Relaxed point defects in KZnGaP2 (I-4m2)

Each is one defect in a periodic cell, named by the atoms that it adds and removes. Nearby atoms may have rearranged, and its site needn't be the most stable one. Unless it was free, the lattice is the bulk crystal's, which may come from another functional.

One P vacancy (Ga12K12P23Zn12, charge +1), relaxed in r2SCAN:
59
Lattice="7.9018 -7.9018 0 9.8772 1.9754 -7.0555 9.8772 1.9754 7.0555" pbc="T T T"
P 15.819 -3.961 -4.982
P 11.844 0.01 -4.993
Zn 17.779 -4.134 -3.551
Zn 9.875 0.154 -3.581
Ga 11.826 1.969 -3.551
Ga 11.888 -5.915 -3.528
Ga 15.849 -5.927 -3.531
Zn 13.845 -3.959 -3.499
Zn 21.721 -3.97 -3.517
Zn 9.895 -3.893 -3.535
Ga 15.808 -2.018 -3.503
Ga 19.747 -2.015 -3.513
Ga 7.906 -1.942 -3.52
Ga 11.853 -1.945 -3.507
Zn 17.775 -0.072 -3.543
Zn 5.943 0.02 -3.502
Zn 13.821 0.004 -3.502
Ga 15.78 1.953 -3.543
P 9.909 -5.86 -2.094
P 17.785 -2.178 -2.071
P 5.919 -1.983 -2.073
P 13.83 -1.973 -2.059
P 21.734 -1.971 -2.074
P 9.878 -1.778 -2.082
P 17.746 1.902 -2.106
P 13.729 1.975 -2.063
P 13.93 -5.926 -2.044
K 23.72 -3.955 0.001
K 7.896 -3.948 -0.009
K 11.848 -3.926 -0.018
K 3.933 0.004 -0.017
K 15.81 -0.019 -0.015
K 19.754 0.001 -0.019
K 15.75 -3.915 0.061
K 19.835 -3.901 0.064
K 7.834 -0.06 0.056
K 11.916 -0.038 0.059
P 9.879 1.975 2.027
P 9.857 -5.941 2.067
P 13.8 -5.945 2.075
P 5.903 -2.012 2.097
P 9.868 -2.014 2.077
P 13.836 -1.979 2.082
P 17.806 -1.945 2.08
P 21.765 -1.949 2.1
P 13.864 1.985 2.084
P 17.784 1.992 2.063
Zn 15.803 -5.952 3.492
Ga 13.824 -3.962 3.526
Ga 17.794 -3.94 3.495
Zn 11.851 -1.978 3.527
Zn 15.815 -1.977 3.527
Ga 9.863 -0.016 3.482
Ga 13.828 0.002 3.527
Zn 11.856 1.999 3.489
P 11.819 0.041 4.949
P 15.827 -3.991 4.954
K 17.771 -5.925 6.999
K 13.833 -1.981 7.019

One Zn vacancy (Ga12K12P24Zn11, charge -2), loosely relaxed in r2SCAN:
59
Lattice="7.9018 -7.9018 0 9.8772 1.9754 -7.0555 9.8772 1.9754 7.0555" pbc="T T T"
K 17.79 -5.9 -6.974
K 13.806 -1.98 -7.018
P 15.753 -3.948 -5.019
P 11.834 -0.004 -4.946
Zn 13.804 -3.947 -3.637
Ga 15.955 -5.784 -3.534
Ga 15.926 -2.106 -3.534
Ga 19.609 -2.127 -3.53
Ga 11.841 -1.995 -3.531
Zn 13.831 -0.006 -3.531
Zn 5.988 0.058 -3.532
Ga 11.723 2.093 -3.534
Zn 9.888 -0.034 -3.429
Zn 17.775 0.027 -3.423
P 9.872 -5.969 -2.077
P 13.831 -5.884 -2.115
P 9.866 -2.083 -2.056
P 13.83 -2.002 -2.117
P 21.725 -2.018 -2.116
P 5.92 -1.945 -2.082
P 17.778 -1.927 -2.051
P 13.829 1.998 -2.123
P 17.794 2.082 -2.057
P 9.887 1.913 -2.044
K 19.739 -3.962 -0.092
K 15.836 -3.947 -0.092
K 11.881 -3.973 0.007
K 23.687 -3.924 0.006
K 3.984 -0.002 0.039
K 7.935 -0.023 -0.014
K 11.854 -0.031 -0.047
K 15.807 0.026 -0.046
K 19.738 0.02 -0.014
K 7.9 -3.971 0.083
P 9.931 -5.931 2.04
P 21.631 -1.994 2.045
P 13.939 -5.921 2.051
P 5.955 -1.982 2.113
P 9.839 -1.986 2.106
P 13.81 -1.977 2.074
P 17.739 -1.986 2.067
P 9.931 1.972 2.07
P 13.861 1.961 2.075
P 17.826 1.971 2.105
Zn 11.881 -5.939 3.417
Zn 15.847 -5.891 3.522
Ga 13.821 -3.96 3.522
Ga 17.778 -3.955 3.523
Ga 21.732 -3.952 3.521
Zn 11.797 -2.034 3.522
Zn 15.789 -1.958 3.525
Zn 19.722 -2.013 3.519
Ga 5.938 0.004 3.524
Ga 9.875 -0.011 3.523
Ga 13.826 -0.006 3.526
Ga 17.781 -0.003 3.523
Zn 11.875 1.957 3.525
P 15.804 -3.904 4.976
P 11.857 -0.025 4.976

One Ga vacancy (Ga11K12P24Zn12, charge -3), loosely relaxed in r2SCAN:
59
Lattice="7.9018 -7.9018 0 9.8772 1.9754 -7.0555 9.8772 1.9754 7.0555" pbc="T T T"
P 15.823 -3.873 -4.989
P 11.86 -0.051 -4.978
Ga 15.869 -5.857 -3.529
Zn 13.841 -3.947 -3.532
Zn 17.781 -3.948 -3.531
Ga 11.778 -2.051 -3.532
Ga 19.681 -2.048 -3.532
Ga 15.767 -1.945 -3.532
Zn 5.968 0.047 -3.53
Zn 9.877 0.018 -3.527
Zn 13.83 0.003 -3.532
Zn 17.781 -0.006 -3.526
Ga 11.88 1.939 -3.529
Ga 11.91 -5.935 -3.416
P 17.856 -5.901 -2.07
P 5.947 -1.954 -2.137
P 9.826 -1.966 -2.129
P 13.779 -1.963 -2.082
P 17.688 -1.986 -2.073
P 21.556 -2.006 -2.051
P 13.868 1.979 -2.083
P 17.825 1.98 -2.125
P 10.07 -5.93 -2.006
P 13.999 -5.882 -2.048
K 7.894 -3.997 -0.172
K 11.889 -3.978 0.003
K 23.679 -3.921 0.004
K 3.995 0.005 -0.041
K 7.929 -0.026 -0.011
K 11.865 -0.037 0.03
K 15.807 0.048 0.033
K 19.727 0.038 -0.009
K 19.708 -3.957 0.163
K 15.85 -3.935 0.165
P 9.842 -2.15 2.043
P 17.771 -1.778 1.998
P 9.889 1.787 2.002
P 17.817 2.149 2.046
P 9.864 -6.018 2.066
P 13.83 -5.881 2.119
P 13.809 -1.997 2.127
P 21.737 -2.029 2.12
P 5.927 -1.936 2.075
P 13.845 1.996 2.13
Ga 9.883 -0.061 3.418
Ga 17.768 0.058 3.41
Zn 11.844 -5.924 3.519
Zn 16.056 -5.678 3.526
Zn 15.998 -2.175 3.511
Zn 19.516 -2.219 3.516
Zn 11.809 -2.012 3.525
Ga 13.826 -0.002 3.524
Ga 5.996 0.069 3.524
Zn 11.654 2.174 3.533
Ga 13.766 -3.946 3.632
P 11.833 -0.013 4.922
P 15.617 -3.939 5.045
K 17.794 -5.879 6.884
K 13.793 -1.962 7.018

One interstitial P atom (Ga12K12P25Zn12, charge +1), loosely relaxed in r2SCAN:
61
Lattice="7.9018 -7.9018 0 9.8772 1.9754 -7.0555 9.8772 1.9754 7.0555" pbc="T T T"
P 15.735 -4.044 -5.06
P 11.762 0.182 -4.847
Zn 17.92 -3.937 -4.38
Ga 12.089 2.24 -3.73
Ga 15.585 -5.976 -3.637
Zn 9.866 -3.951 -3.464
Ga 15.804 -2.127 -3.526
Zn 13.825 -0.009 -3.471
Zn 9.793 0.069 -3.451
Ga 15.837 1.915 -3.51
Zn 13.751 -3.96 -3.355
Ga 11.823 -1.899 -3.405
P 17.88 -2.491 -2.19
P 9.775 -5.964 -2.06
P 13.634 -5.991 -2.104
P 18.477 -4.702 -2.083
P 5.919 -2.011 -2.081
P 17.812 1.743 -2.088
P 13.909 1.996 -2.106
P 9.845 -1.991 -2.036
P 13.879 -1.957 -2.016
P 21.726 -1.989 -2.034
P 9.107 1.704 -1.801
K 7.902 -3.931 -0.152
K 11.93 -3.851 -0.095
K 3.946 -0.023 -0.064
K 11.766 0.134 -0.073
K 23.703 -4.026 -0.028
K 23.699 -0.029 -0.005
K 15.767 -0.043 0.064
K 19.776 -0.025 0.06
K 15.745 -3.985 0.171
K 7.727 -0.181 0.19
K 19.97 -3.789 0.429
P 10.181 -5.723 1.808
P 17.748 1.92 2.024
P 13.881 -5.971 2.102
P 5.894 -2.117 2.098
P 9.933 -1.959 2.071
P 13.819 -1.986 2.103
P 17.789 -1.977 2.096
P 9.888 1.95 2.101
P 13.792 1.956 2.081
P 21.781 -1.845 2.166
Zn 7.923 -1.944 3.277
Zn 15.831 -5.991 3.527
Ga 9.987 -3.953 3.459
Ga 17.743 -3.975 3.539
Zn 15.81 -2.003 3.536
Ga 17.768 0.004 3.515
Zn 15.764 1.931 3.468
Zn 11.997 -5.876 3.588
Ga 13.85 -3.955 3.567
Ga 21.613 -3.965 3.561
Zn 11.895 -1.987 3.601
Ga 9.92 -0.021 3.565
Ga 13.816 -0.015 3.553
Zn 11.834 1.94 3.563
P 15.778 -4.037 5
P 11.87 -0.036 5.034
K 9.842 1.862 6.951

One interstitial P atom (Ga12K12P25Zn12, charge +3), loosely relaxed in r2SCAN:
61
Lattice="7.9018 -7.9018 0 9.8772 1.9754 -7.0555 9.8772 1.9754 7.0555" pbc="T T T"
P 15.839 -3.854 -5.028
P 11.854 0.005 -5.036
Ga 15.823 -5.763 -3.612
Zn 13.828 -3.959 -3.598
Zn 17.825 -3.869 -3.578
Ga 11.823 -2.011 -3.611
Zn 9.947 0.004 -3.55
Ga 11.864 2.001 -3.608
Ga 11.864 -5.928 -3.535
Zn 21.734 -3.956 -3.522
Ga 15.787 -1.971 -3.475
Ga 19.756 -1.975 -3.482
Zn 13.77 -0.046 -3.492
Ga 15.682 1.943 -3.516
Zn 17.762 0.024 -3.384
P 13.901 -5.973 -2.164
P 17.75 -5.916 -2.187
P 5.947 -1.962 -2.183
P 9.799 -1.951 -2.185
P 13.725 -2.064 -2.114
P 21.755 -2.047 -2.051
P 13.77 1.947 -2.065
P 9.935 -5.877 -2.04
P 17.767 -1.958 -2.015
P 17.803 2.087 -1.96
K 8.025 -7.791 0.001
K 11.866 -3.959 -0.001
K 15.817 -4.016 -0.002
K 19.716 -3.987 -0.014
K 4.085 -3.905 0.007
K 7.955 -3.884 0.004
K 23.591 -3.876 -0.01
K 15.148 -0.318 -0.02
K 20.277 -0.243 -0.003
K 4.005 0.014 -0.001
K 7.875 -0.017 -0.014
K 11.664 -0.009 -0.025
P 17.682 1.21 -0.021
P 9.942 -5.879 2.047
P 17.758 -2.009 2.009
P 21.747 -2.032 2.041
P 17.783 2.06 1.952
P 13.744 -2.076 2.101
P 13.792 1.961 2.051
P 13.951 -5.989 2.176
P 5.95 -1.957 2.158
P 9.831 -1.931 2.179
P 9.889 1.971 2.193
Ga 17.756 -0.059 3.396
Zn 15.778 -2.002 3.479
Zn 19.765 -1.996 3.473
Ga 13.808 -0.036 3.464
Zn 15.743 1.961 3.482
Ga 13.835 -3.978 3.594
Ga 17.814 -3.891 3.593
Zn 11.856 -2.021 3.615
Ga 10.023 0.008 3.565
Zn 11.9 2.01 3.628
Zn 15.851 -5.819 3.669
P 15.834 -3.874 5.047
P 11.924 -0.003 5.027

One interstitial P atom (Ga12K12P25Zn12, charge -1), loosely relaxed in r2SCAN:
61
Lattice="7.9018 -7.9018 0 9.8772 1.9754 -7.0555 9.8772 1.9754 7.0555" pbc="T T T"
K 17.781 -5.923 -7.036
K 13.83 -1.972 -7.033
P 15.845 -4.03 -4.901
P 11.808 0.076 -4.907
Ga 15.606 -6.058 -3.65
Zn 17.882 -3.818 -3.715
Zn 9.777 -0.126 -3.711
Ga 12.056 2.102 -3.65
Zn 13.822 -3.959 -3.451
Ga 11.838 -1.969 -3.474
Ga 15.808 -1.988 -3.473
Zn 13.841 0.011 -3.46
P 9.788 -5.982 -2.082
P 13.638 -5.975 -2.131
P 9.844 -2.117 -2.128
P 5.925 -1.976 -2.082
P 21.726 -1.97 -2.078
P 17.814 -1.841 -2.132
P 14.03 2.019 -2.134
P 17.869 2.034 -2.084
P 13.821 -1.972 -2.031
P 18.542 -5.199 -1.927
P 9.119 1.258 -1.923
K 15.897 -4.059 -0.072
K 11.778 0.097 -0.083
K 7.918 -3.963 -0.03
K 23.721 -3.963 -0.033
K 11.894 -3.914 -0.038
K 3.933 0.009 -0.033
K 15.77 -0.042 -0.04
K 19.753 0.019 -0.032
K 19.966 -3.755 0.317
K 7.7 -0.212 0.32
P 10.012 -5.807 1.943
P 17.652 1.849 1.94
P 13.883 -5.909 2.06
P 5.886 -2.056 2.1
P 13.83 -1.979 2.081
P 17.756 -2.019 2.065
P 9.914 -1.936 2.07
P 21.787 -1.906 2.099
P 13.778 1.945 2.065
P 9.883 1.969 2.081
Zn 11.931 -5.88 3.491
Zn 15.826 -5.892 3.541
Ga 17.737 -3.971 3.535
Ga 21.632 -3.962 3.518
Ga 9.921 -3.908 3.484
Ga 13.831 -3.939 3.539
Zn 15.791 -1.978 3.546
Zn 19.747 -2.042 3.51
Zn 7.923 -1.906 3.509
Ga 6.026 0.004 3.52
Ga 9.919 0.017 3.54
Ga 13.816 -0.016 3.545
Ga 17.739 -0.049 3.486
Zn 11.837 1.949 3.546
Zn 15.739 1.93 3.488
Zn 11.871 -1.962 3.557
P 15.764 -3.925 5
P 11.886 -0.016 5.011

One interstitial P atom (Ga12K12P25Zn12, charge +2, atomic moments summing to 0.6 μB), loosely relaxed in r2SCAN:
61
Lattice="7.9018 -7.9018 0 9.8772 1.9754 -7.0555 9.8772 1.9754 7.0555" pbc="T T T"
P 15.834 -3.868 -5.023
P 11.876 -0.001 -5.04
Ga 15.817 -5.775 -3.59
Zn 13.829 -3.957 -3.586
Zn 17.819 -3.874 -3.58
Ga 11.831 -2.006 -3.606
Zn 9.942 0.015 -3.592
Ga 11.867 1.995 -3.603
Zn 21.725 -3.955 -3.53
Ga 15.789 -1.971 -3.48
Ga 19.754 -1.976 -3.487
Zn 13.782 -0.033 -3.496
Ga 15.704 1.955 -3.493
Zn 17.767 0.021 -3.411
P 17.758 -5.914 -2.181
P 5.957 -1.951 -2.175
P 9.82 -1.941 -2.187
P 13.888 -5.965 -2.149
P 13.735 -2.053 -2.112
P 21.751 -2.041 -2.054
P 13.769 1.956 -2.059
P 9.928 -5.88 -2.043
P 17.766 -1.957 -2.021
P 17.795 2.103 -1.993
K 8.018 -7.805 -0.002
K 11.868 -3.957 0.002
K 15.816 -4.008 0.005
K 19.716 -3.996 -0.004
K 4.086 -3.906 0.003
K 7.951 -3.888 0.001
K 23.594 -3.898 -0.003
K 15.153 -0.322 -0.008
K 20.276 -0.262 0.004
K 4 0.012 -0.001
K 7.871 -0.015 -0.004
K 11.67 -0.007 -0.015
P 17.685 1.219 -0.03
P 9.925 -5.888 2.044
P 17.773 -2.018 2.017
P 21.756 -2.039 2.048
P 17.798 2.06 1.975
P 13.754 -2.069 2.106
P 13.796 1.952 2.055
P 13.902 -5.983 2.158
P 5.945 -1.956 2.156
P 9.844 -1.94 2.173
P 9.881 1.958 2.191
Ga 17.766 -0.058 3.413
Ga 21.74 -3.962 3.524
Zn 15.785 -1.995 3.478
Zn 19.77 -1.995 3.473
Ga 13.815 -0.031 3.489
Zn 15.766 1.97 3.458
Zn 15.827 -5.804 3.616
Ga 13.825 -3.973 3.587
Ga 17.808 -3.902 3.594
Zn 11.856 -2.009 3.608
Ga 9.994 0.002 3.599
Zn 11.895 2.002 3.613
P 15.82 -3.875 5.04
P 11.924 -0.001 5.036

One interstitial K atom (Ga12K13P24Zn12, charge +1), relaxed in r2SCAN:
61
Lattice="7.9018 -7.9018 0 9.8772 1.9754 -7.0555 9.8772 1.9754 7.0555" pbc="T T T"
P 11.828 0.003 -4.98
P 15.821 -3.936 -4.942
Zn 13.825 -0.013 -3.584
Ga 11.825 1.987 -3.59
Ga 15.806 -5.914 -3.458
Zn 13.831 -3.962 -3.504
Zn 17.804 -3.972 -3.54
Ga 11.831 -1.958 -3.492
Ga 15.808 -1.962 -3.537
Ga 11.839 -5.91 -3.435
Zn 9.879 -3.957 -3.413
Ga 7.916 -1.987 -3.44
Zn 5.927 -0.004 -3.445
Zn 9.908 -0.012 -3.429
P 13.783 1.976 -2.165
P 17.842 1.956 -2.163
P 13.82 -1.987 -2.093
P 17.826 -2.006 -2.132
P 21.699 -1.97 -2.122
P 9.903 1.976 -2.053
P 9.869 -5.931 -1.989
P 13.83 -5.929 -2.022
P 5.934 -1.985 -2.025
P 9.89 -1.982 -1.994
K 15.82 -4.235 0.021
K 7.894 -3.976 0.014
K 11.871 -3.92 0.015
K 19.749 -3.943 0.01
K 3.947 -3.681 0.023
K 23.663 -3.06 0.017
K 15.851 -0.929 0.012
K 7.91 -0.068 0.014
K 11.866 0.026 0.014
K 19.768 -0.01 0.012
K 3.953 0.067 0.016
K 15.797 1.953 0.016
K 19.747 3.927 0.009
P 9.868 -5.918 2.016
P 5.936 -1.968 2.048
P 9.895 -1.967 2.021
P 13.827 -5.917 2.052
P 17.803 -5.911 2.08
P 13.812 -1.974 2.114
P 17.822 -1.984 2.149
P 21.69 -1.948 2.154
P 13.763 1.996 2.199
P 17.833 1.978 2.191
Ga 9.882 -3.95 3.445
Zn 11.839 -5.918 3.461
Zn 15.812 -5.918 3.482
Ga 13.826 -3.96 3.523
Zn 7.921 -1.994 3.464
Zn 11.833 -1.966 3.525
Zn 15.805 -1.969 3.547
Ga 5.93 0.003 3.471
Ga 9.912 -0.008 3.47
Ga 17.803 -3.962 3.563
Ga 13.827 -0.012 3.598
Zn 11.821 1.975 3.639
P 15.821 -3.948 4.967
P 11.841 -0.021 5.012

One interstitial Zn atom (Ga12K12P24Zn13, charge +2), relaxed in r2SCAN:
61
Lattice="7.9018 -7.9018 0 9.8772 1.9754 -7.0555 9.8772 1.9754 7.0555" pbc="T T T"
P 15.811 -3.948 -4.998
P 11.849 -0.007 -4.999
Zn 17.765 -0.083 -3.565
Ga 15.687 1.951 -3.56
Ga 15.81 -5.834 -3.491
Zn 13.815 -3.961 -3.55
Zn 21.722 -3.952 -3.516
Zn 17.804 -3.932 -3.545
Ga 11.839 -1.998 -3.545
Ga 15.778 -2.002 -3.51
Ga 19.757 -1.982 -3.508
Zn 9.946 -0.006 -3.492
Zn 13.792 -0.039 -3.504
Ga 11.858 1.979 -3.548
P 17.783 1.968 -2.18
P 9.92 -5.902 -2.082
P 13.851 -5.948 -2.091
P 5.942 -1.993 -2.1
P 9.854 -1.977 -2.096
P 13.791 -2.023 -2.081
P 17.77 -1.987 -2.059
P 21.738 -1.993 -2.074
P 9.869 1.969 -2.095
P 13.805 1.957 -2.058
K 8.169 -7.648 -0.007
K 11.854 -3.963 -0.002
K 15.795 -4.02 0.005
K 19.694 -4.026 -0.001
K 4.015 -3.908 -0.003
K 7.915 -3.907 0.005
K 23.459 -3.727 -0.001
K 15.539 -0.275 0
K 19.998 -0.256 -0.008
K 4.007 -0.005 -0.009
K 7.902 -0.015 -0.002
K 11.794 -0.027 -0.008
Zn 17.785 1.963 -0.002
P 13.841 -5.973 2.088
P 9.909 -5.905 2.078
P 5.917 -1.982 2.096
P 9.863 -1.974 2.092
P 13.792 -2.035 2.079
P 17.769 -2.023 2.052
P 21.727 -1.991 2.068
P 9.884 1.943 2.094
P 13.826 1.945 2.058
P 17.778 1.951 2.178
Zn 15.811 -5.871 3.488
Ga 13.822 -3.983 3.541
Ga 17.801 -3.963 3.546
Ga 21.741 -3.964 3.508
Zn 15.778 -2.026 3.504
Zn 19.768 -1.998 3.501
Ga 9.993 -0.012 3.493
Ga 13.821 -0.042 3.508
Zn 11.887 1.988 3.545
Zn 11.856 -2.004 3.551
Ga 17.772 -0.138 3.556
Zn 15.731 1.954 3.569
P 15.818 -3.964 4.995
P 11.883 -0.003 4.997

One interstitial Ga atom (Ga13K12P24Zn12, charge +3), relaxed in r2SCAN:
61
Lattice="7.9018 -7.9018 0 9.8772 1.9754 -7.0555 9.8772 1.9754 7.0555" pbc="T T T"
P 15.782 -3.998 -5.055
P 11.779 -0.028 -5.046
Zn 17.778 -3.988 -3.621
Zn 13.811 -3.944 -3.638
Ga 11.855 -1.997 -3.612
Ga 15.814 -2.004 -3.63
Zn 13.794 -0.006 -3.633
Ga 11.819 1.974 -3.618
Ga 11.899 -5.906 -3.532
Ga 15.727 -5.89 -3.511
Zn 9.92 -3.922 -3.513
Zn 9.921 -0.072 -3.479
Ga 7.991 -1.987 -3.143
Zn 5.929 0.03 -3.065
P 9.882 -5.939 -2.174
P 13.817 -2.004 -2.182
P 17.827 -2.035 -2.171
P 21.797 -1.954 -2.153
P 9.822 1.923 -2.155
P 13.782 2.004 -2.186
P 17.782 1.988 -2.183
P 13.801 -5.811 -2.001
P 10.008 -2.014 -1.952
P 5.916 -1.987 -1.747
K 15.788 -0.004 -0.867
K 19.763 -3.956 -0.094
K 23.686 -4.003 -0.032
K 11.893 -3.92 0.032
K 15.84 -3.884 -0.031
K 11.926 0.024 -0.018
K 19.66 -0.028 -0.008
K 19.712 3.934 0.031
K 7.946 -3.997 0.071
K 23.643 -0.061 0.071
K 3.909 0.049 0.078
K 7.966 0.058 0.069
P 9.886 -5.92 1.993
P 13.861 -5.856 1.988
P 17.851 -5.866 2.004
P 5.929 -1.966 2.012
P 21.667 -2.029 2.005
P 9.95 -1.938 2.023
Ga 15.788 0.048 2.068
P 13.94 -1.773 2.222
P 17.662 -1.788 2.217
P 13.944 1.809 2.221
P 17.652 1.823 2.234
Zn 11.869 -5.907 3.427
Zn 15.826 -5.936 3.404
Zn 7.93 -1.997 3.435
Ga 5.921 0.034 3.421
Ga 9.86 0.017 3.448
Ga 9.911 -3.961 3.451
Ga 13.903 -3.975 3.523
Ga 17.739 -3.968 3.512
Zn 11.8 -1.924 3.597
Zn 11.8 1.927 3.553
Zn 15.807 -2.013 3.933
Ga 13.722 0.002 3.922
P 15.832 -4.073 5.037
P 11.713 0.015 5.107

One interstitial Ga atom (Ga13K12P24Zn12, charge +1), loosely relaxed in r2SCAN:
61
Lattice="7.9018 -7.9018 0 9.8772 1.9754 -7.0555 9.8772 1.9754 7.0555" pbc="T T T"
P 15.81 -3.975 -5.067
P 11.776 0.049 -5.045
Zn 13.822 -3.952 -3.673
Zn 17.815 -3.987 -3.663
Ga 15.805 -1.987 -3.714
Zn 13.801 0.009 -3.692
Ga 11.808 -1.958 -3.635
Ga 11.847 2.012 -3.596
Zn 9.889 -3.961 -3.506
Ga 11.85 -5.815 -3.399
Ga 15.805 -5.816 -3.419
Ga 7.945 -1.981 -3.373
Zn 9.924 0.017 -3.412
Zn 5.94 0.119 -3.102
P 13.781 -2.008 -2.25
P 17.805 -2.043 -2.247
P 13.819 1.972 -2.182
P 17.792 1.976 -2.182
P 17.818 -5.894 -2.059
P 21.685 -2.012 -2.08
P 9.868 -5.908 -1.996
P 5.916 -1.985 -1.96
P 9.924 -1.994 -2.028
P 13.839 -5.763 -1.946
K 15.807 -0.147 -1.027
K 23.689 -3.994 -0.05
K 7.921 -3.95 0.005
K 11.884 -3.875 0.028
K 19.755 -3.927 -0.023
K 3.937 0.04 0.027
K 11.976 0.046 0.011
K 19.639 -0.003 -0.008
K 23.658 -0.028 -0.004
K 7.979 0.069 0.032
K 15.84 -3.839 0.051
Ga 15.766 0.568 1.727
P 9.915 -5.9 1.978
P 13.858 -5.848 2.026
P 21.687 -1.976 2.034
P 5.939 -1.927 1.961
P 9.947 -1.922 2.01
P 17.857 -5.858 2.08
P 13.845 -1.9 2.147
P 17.782 -1.912 2.138
P 17.745 2.078 2.248
P 13.849 2.087 2.276
Ga 9.909 -3.95 3.431
Zn 7.942 -1.978 3.373
Ga 5.934 0.046 3.407
Zn 11.867 -5.912 3.466
Zn 15.825 -5.886 3.471
Ga 9.894 0.023 3.468
Ga 13.808 -3.937 3.558
Ga 17.793 -3.916 3.561
Zn 11.836 -1.991 3.571
Zn 15.805 -1.985 3.574
Ga 13.76 -0.01 3.714
Zn 11.811 1.995 3.677
P 15.794 -3.961 4.996
P 11.786 -0.027 5.057
K 17.74 -5.925 7.034

P in place of one K atom (Ga12K11P25Zn12, charge +2), loosely relaxed in r2SCAN:
60
Lattice="7.9018 -7.9018 0 9.8772 1.9754 -7.0555 9.8772 1.9754 7.0555" pbc="T T T"
K 13.852 -1.962 -6.997
P 15.789 -3.931 -4.99
P 11.887 -0.007 -4.931
Ga 15.806 -5.93 -3.575
Zn 17.771 -3.939 -3.565
Ga 11.862 -5.914 -3.534
Zn 9.916 -3.906 -3.486
Zn 13.828 -3.95 -3.507
Ga 7.934 -1.955 -3.485
Ga 11.87 -1.957 -3.48
Ga 15.779 -2 -3.504
Ga 19.814 -1.995 -3.479
Zn 9.878 0.021 -3.526
Ga 11.851 1.979 -3.542
Ga 15.759 2.005 -3.534
Zn 21.699 -3.961 -3.426
Zn 13.819 -0.007 -3.426
P 13.844 -5.957 -2.089
P 9.911 -5.891 -2.076
P 17.791 -5.886 -2.092
P 5.926 -2.074 -2.064
P 17.814 -1.892 -2.076
P 17.843 2.138 -2.112
P 13.854 -1.99 -2.017
P 21.809 -1.975 -2.008
P 9.886 -1.949 -2.036
P 13.868 1.979 -2.023
K 15.813 -3.966 -0.073
K 7.851 -0.064 -0.071
K 7.936 -4.17 -0.005
K 11.861 -3.966 -0.041
K 19.734 -3.895 -0.041
K 3.708 0 0.008
K 11.867 0.001 -0.043
K 15.823 -0.004 0.006
K 19.792 0.228 0.042
K 23.433 -3.971 0.257
P 13.726 -5.966 2.007
P 9.957 1.955 2.03
P 9.907 -5.898 2.114
P 13.853 -2.078 2.104
P 9.929 -1.969 2.094
P 17.81 -2.006 2.077
P 5.922 -1.934 2.12
P 21.721 -1.931 2.094
P 13.774 1.919 2.114
P 17.756 1.945 2.088
Zn 15.794 -5.945 3.124
Zn 7.924 -2.125 3.346
Zn 15.836 -1.865 3.37
Ga 13.801 -4.044 3.505
Ga 17.92 -3.972 3.455
Ga 10.008 0.003 3.474
Zn 15.788 1.942 3.546
Zn 11.897 -2.008 3.606
Ga 13.815 -0.04 3.565
Zn 11.897 1.971 3.672
P 15.865 -4.136 4.921
P 11.871 -0.029 5.012
P 16.399 -5.932 6

P in place of one K atom (Ga12K11P25Zn12, charge +1, atomic moments summing to 0.5 μB), relaxed in r2SCAN:
60
Lattice="7.9018 -7.9018 0 9.8772 1.9754 -7.0555 9.8772 1.9754 7.0555" pbc="T T T"
K 13.845 -1.966 -6.999
P 15.789 -3.932 -4.986
P 11.894 -0.014 -4.919
Ga 15.806 -5.929 -3.561
Zn 17.774 -3.936 -3.572
Ga 11.857 -5.923 -3.518
Zn 13.828 -3.954 -3.51
Zn 9.906 -3.909 -3.495
Ga 7.937 -1.952 -3.494
Ga 11.87 -1.964 -3.47
Ga 15.775 -1.998 -3.502
Ga 19.813 -2.002 -3.476
Zn 9.882 0.026 -3.534
Ga 11.851 1.978 -3.521
Ga 15.761 2.002 -3.505
Zn 21.703 -3.96 -3.434
Zn 13.819 -0.005 -3.418
P 13.842 -5.962 -2.079
P 9.897 -5.893 -2.076
P 17.783 -5.879 -2.085
P 5.929 -2.086 -2.07
P 17.805 -1.876 -2.09
P 17.838 2.106 -2.119
P 13.85 -1.993 -2.009
P 21.785 -1.974 -1.997
P 9.882 -1.944 -2.036
P 13.853 1.984 -2.009
K 15.814 -3.963 -0.066
K 7.853 -0.063 -0.064
K 7.932 -4.19 -0.002
K 11.862 -3.976 -0.032
K 19.739 -3.899 -0.033
K 3.708 0 0.011
K 11.869 0.008 -0.031
K 15.822 0.014 0.001
K 19.793 0.222 0.047
K 23.469 -3.969 0.266
P 13.739 -5.963 2.029
P 9.96 1.951 2.021
P 9.909 -5.91 2.117
P 13.842 -2.076 2.106
P 9.957 -1.985 2.078
P 17.826 -1.991 2.051
P 5.916 -1.93 2.119
P 21.725 -1.945 2.105
P 13.788 1.922 2.12
P 17.764 1.951 2.088
Zn 15.809 -5.944 3.117
Zn 7.937 -2.139 3.283
Zn 15.845 -1.842 3.307
Ga 13.798 -4.033 3.533
Ga 17.881 -3.962 3.46
Ga 9.978 -0.011 3.487
Zn 15.793 1.937 3.546
Zn 11.894 -2.004 3.615
Ga 13.809 -0.034 3.571
Zn 11.877 1.973 3.649
P 15.854 -4.1 4.909
P 11.866 -0.019 5.016
P 16.446 -5.931 5.96
